Relaxed surfaces of Hf2ZrN4 (Cmcm)

Miller indices refer to the conventional cell with roughly a = 3.1 Å, b = 10.4 Å, c = 10.4 Å. A slab's termination, or an adsorbate's site, needn't be the most stable one. Unless it was free, the lattice is the bulk crystal's, which may come from another functional.

A (001) slab (8 Hf, 16 N and 4 Zr atoms), relaxed in r2SCAN:
28
Lattice="3.1048 0 0 0 10.3618 0 0 0 25.4245" pbc="T T F"
N 1.552 0.184 7.462
Zr 0 9.352 7.923
N 1.552 7.771 8.692
N 0 2.797 8.973
Hf 1.552 1.531 9.108
Hf 0 6.56 9.558
N 0 10.231 9.896
N 1.552 5.239 10.3
Hf 0 3.72 10.805
Hf 1.552 9.132 10.881
N 0 7.602 11.303
N 1.552 2.303 11.404
Zr 1.552 6.386 12.647
N 1.552 10.084 12.652
Zr 0 1.205 12.778
N 0 4.903 12.773
N 0 7.483 14.02
N 1.552 2.421 14.122
Hf 0 3.951 14.543
Hf 1.552 8.901 14.62
N 0 0.058 15.125
N 1.552 5.05 15.529
Hf 1.552 1.38 15.867
Hf 0 6.712 16.316
N 1.552 7.978 16.451
N 0 2.591 16.733
Zr 1.552 4.171 17.501
N 0 5.365 17.963

A (001) slab (4 Hf, 8 N and 2 Zr atoms), relaxed in r2SCAN with the first 6 atoms held:
14
Lattice="3.1048 0 0 1.5524 5.1809 0 0 0 24.0741" pbc="T T F"
N 3.105 2.798 10.011
N 1.552 0.284 11.362
Zr 1.552 3.988 11.362
N 3.105 2.798 12.712
Hf 1.552 1.364 13.211
N 0 0 13.968
N 1.552 2.466 7.645
Hf 3.105 3.665 8.13
N 1.552 5.118 8.877
Hf 1.552 1.304 9.378
Hf 3.105 3.741 14.7
N 1.552 2.344 15.271
Zr 3.105 0.897 16.08
N 3.105 4.852 16.489

A (023) slab (32 Hf, 64 N and 16 Zr atoms), relaxed in r2SCAN:
112
Lattice="6.2096 0 0 1.5524 18.7148 0 0 0 26.5434" pbc="T T F"
N 1.607 15.353 7.843
N 3.176 18.398 7.846
N 6.294 18.404 7.84
N 3.283 2.671 8.2
N 6.384 2.693 8.161
N 3.026 5.679 8.462
N 6.131 5.689 8.458
Hf 3.191 0.644 8.734
Hf 0.088 0.698 8.704
Hf 6.36 16.592 8.742
Zr 1.813 3.826 8.849
Zr 4.913 3.834 8.843
N 3.07 8.678 8.839
N 6.185 8.682 8.837
Hf 3.071 16.595 8.766
Hf 1.465 6.991 8.872
Hf 4.568 6.973 8.867
Zr 1.569 13.674 9.004
Hf 1.532 10.146 9.183
Hf 4.634 10.067 9.189
N 3.095 11.685 9.159
N 6.19 11.672 9.192
Zr 4.663 13.181 9.543
N 6.14 14.628 9.847
N 3.191 14.632 9.883
N 1.614 17.367 10.001
N 4.722 17.367 10.027
N 1.592 1.223 10.479
N 4.702 1.194 10.489
N 6.224 4.048 10.739
N 3.12 4.051 10.746
N 1.513 6.928 10.94
N 4.624 6.922 10.939
N 1.536 9.954 11.239
N 4.64 9.92 11.253
Hf 3.134 2.082 11.64
Hf 6.25 2.07 11.645
N 4.648 12.897 11.641
Zr 6.215 17.807 11.642
Zr 6.173 8.135 11.847
Hf 3.07 11.38 11.827
Hf 6.222 11.396 11.81
N 1.548 12.918 11.79
Zr 3.145 17.731 11.752
Hf 4.652 4.944 11.895
Hf 1.545 4.951 11.892
Zr 3.08 8.117 11.852
Hf 3.08 14.53 11.962
Hf 6.227 14.575 11.973
N 1.552 15.963 12.339
N 4.654 15.95 12.381
N 0.027 0.148 12.711
N 3.148 0.146 12.718
N 1.575 3.009 13.026
N 4.675 3.02 13.025
N 3.103 5.715 13.265
N 6.211 5.689 13.279
N 1.53 8.395 13.518
N 4.64 8.385 13.518
N 3.078 11.256 13.832
N 6.166 11.258 13.826
N 3.105 14.156 14.204
N 6.213 14.169 14.163
Hf 4.663 6.46 14.649
Hf 4.64 15.544 14.571
Hf 1.577 15.589 14.581
Hf 0.035 0.024 14.717
Hf 3.093 0.008 14.733
Zr 3.142 3.27 14.697
Zr 6.235 3.287 14.692
Hf 1.56 6.453 14.651
Zr 1.512 12.388 14.791
N 3.11 17.201 14.754
Hf 3.064 9.334 14.899
Hf 6.181 9.323 14.904
Zr 4.652 12.312 14.902
N 6.219 17.222 14.903
N 1.568 1.45 15.305
N 4.674 1.484 15.29
N 1.592 4.476 15.604
N 4.69 4.482 15.604
N 3.091 7.357 15.805
N 6.194 7.353 15.797
N 1.512 10.181 16.064
N 4.613 10.211 16.055
N 3.044 12.752 16.542
N 6.145 12.752 16.517
N 1.466 15.487 16.661
N 4.727 15.491 16.696
Zr 6.203 16.938 17.001
Hf 1.572 1.258 17.36
Hf 4.681 1.337 17.354
N 1.563 18.434 17.384
N 4.677 18.447 17.352
Zr 3.088 16.445 17.54
N 3.129 2.722 17.706
N 6.245 2.726 17.704
Hf 1.64 4.413 17.671
Hf 4.747 4.431 17.676
Zr 1.292 7.578 17.694
Zr 4.401 7.57 17.701
Hf 3.017 10.706 17.839
Hf 6.123 10.76 17.809
Hf 1.586 13.524 17.778
Hf 4.507 13.527 17.801
N 3.183 5.715 18.085
N 6.289 5.726 18.082
N 6.032 8.733 18.344
N 2.931 8.711 18.383
N 1.481 11.721 18.698
N 4.573 11.715 18.703
N 3.05 14.766 18.701

A (130) slab (20 Hf, 40 N and 10 Zr atoms), relaxed in r2SCAN:
70
Lattice="6.9664 0 0 0 10.4245 0 0 0 26.1657" pbc="T T F"
N 4.037 7.818 7.464
Zr 1.982 7.818 7.98
N 6.939 6.464 8.198
N 6.939 9.173 8.198
Hf 4.826 6.037 8.257
Hf 4.826 9.6 8.257
N 2.707 5.47 8.514
N 2.707 10.167 8.514
Hf 0.782 0.61 8.745
Hf 0.782 4.602 8.745
N 5.522 1.168 8.935
N 5.522 4.044 8.935
N 1.707 2.606 9.175
Zr 3.894 2.606 9.32
Zr 6.73 7.818 9.95
N 1.96 7.818 9.998
N 4.882 6.482 10.329
N 4.882 9.155 10.329
Hf 2.814 5.963 10.559
Hf 2.814 9.674 10.559
N 0.786 0.133 10.764
N 0.786 5.079 10.764
Hf 5.667 0.737 11.01
Hf 5.667 4.475 11.01
N 3.568 1.289 11.199
N 3.568 3.923 11.199
Zr 1.612 2.606 11.42
N 6.456 2.606 11.689
N 6.853 7.818 12.139
Zr 4.717 7.818 12.352
N 2.826 6.461 12.686
N 2.826 9.176 12.686
Hf 0.729 6 12.859
Hf 0.729 9.637 12.859
N 5.63 0 13.083
N 5.63 5.212 13.083
Hf 3.565 0.788 13.307
Hf 3.565 4.424 13.307
N 1.468 1.248 13.48
N 1.468 3.964 13.48
Zr 6.543 2.606 13.814
N 4.407 2.606 14.027
N 4.805 7.818 14.476
Zr 2.682 7.818 14.745
N 0.726 6.501 14.966
N 0.726 9.135 14.966
Hf 5.594 5.95 15.156
Hf 5.594 9.687 15.156
N 3.508 5.345 15.402
N 3.508 10.291 15.402
Hf 1.48 0.751 15.607
Hf 1.48 4.461 15.607
N 6.379 1.27 15.836
N 6.379 3.943 15.836
N 2.334 2.606 16.168
Zr 4.53 2.606 16.216
Zr 0.4 7.818 16.846
N 2.587 7.818 16.99
N 5.739 6.381 17.23
N 5.739 9.256 17.23
Hf 3.512 5.822 17.421
Hf 3.512 9.815 17.421
N 1.587 0.258 17.652
N 1.587 4.954 17.652
Hf 6.435 0.825 17.908
Hf 6.435 4.387 17.908
N 4.321 1.252 17.968
N 4.321 3.961 17.968
Zr 2.312 2.606 18.185
N 0.258 2.606 18.702
